Relaxed structures: P-62m TaN(10-11) on I4/mmm BaO2(001)

2 cells of TaN(10-11) on 4 of BaO2(001), with [1-210] along [110]; the film is strained by +3.2% and +0.1% in the plane and −0.7% along its normal. The learned potential PET-MAD placed the film on the substrate, for up to three pairs of terminations. DFT then relaxed up to 6 Å on each side of the interface, with the rest of the substrate held and the rest of the film rigid, and the same atoms of each slab alone.

The strained slab of P-62m TaN(10-11) alone (30 N and 30 Ta atoms), relaxed in r2SCAN+rVV10:
60
Lattice="3.7904 3.7904 0 -7.5807 7.5807 0 0 0 25.6" pbc="T T F"
N 1.362 3.929 7.154
N -4.324 5.824 7.154
Ta 1.823 2.09 7.7
Ta -3.862 3.985 7.7
N -1.954 2.905 7.955
Ta -0.407 4.216 8.02
Ta -6.093 6.112 8.02
N -3.849 8.591 7.955
Ta -0.953 1.058 8.315
Ta -2.848 6.743 8.315
N -0.756 6.066 8.894
N -6.441 7.961 8.894
N 2.439 2.899 9.473
N -3.246 4.794 9.473
Ta -2.7 2.744 9.98
Ta -4.595 8.43 9.98
N -0.828 1.703 10.379
Ta 0.63 3.17 10.401
Ta -5.056 5.065 10.401
N -2.723 7.388 10.379
Ta -1.685 5.526 10.764
Ta -7.371 7.421 10.764
N 0.356 4.975 11.334
N -5.33 6.871 11.334
N -2.121 3.667 11.863
N -4.016 9.352 11.863
Ta -1.573 1.618 12.397
Ta -3.468 7.303 12.398
N 0.293 0.593 12.799
Ta 1.772 2.044 12.797
Ta -3.914 3.939 12.797
N -1.602 6.279 12.799
Ta -0.556 4.402 13.2
Ta -6.241 6.298 13.2
N 1.498 3.831 13.736
N -4.188 5.726 13.736
N -0.992 2.541 14.281
N -2.888 8.226 14.281
Ta -0.438 0.497 14.836
Ta -2.333 6.183 14.836
Ta -2.778 2.785 15.229
N -0.469 5.139 15.226
N -6.154 7.034 15.226
Ta -4.673 8.47 15.229
Ta 0.57 3.262 15.613
Ta -5.115 5.157 15.613
N 2.619 2.713 16.124
N -3.067 4.608 16.124
N 0.086 1.402 16.75
N -1.809 7.087 16.75
Ta -1.098 4.978 17.259
Ta -6.784 6.873 17.259
Ta -1.763 1.764 17.609
Ta -3.659 7.45 17.609
N 0.752 3.991 17.711
N -4.933 5.886 17.711
Ta 1.801 2.115 17.878
Ta -3.884 4.011 17.878
N -2.049 3.535 18.47
N -3.944 9.221 18.47
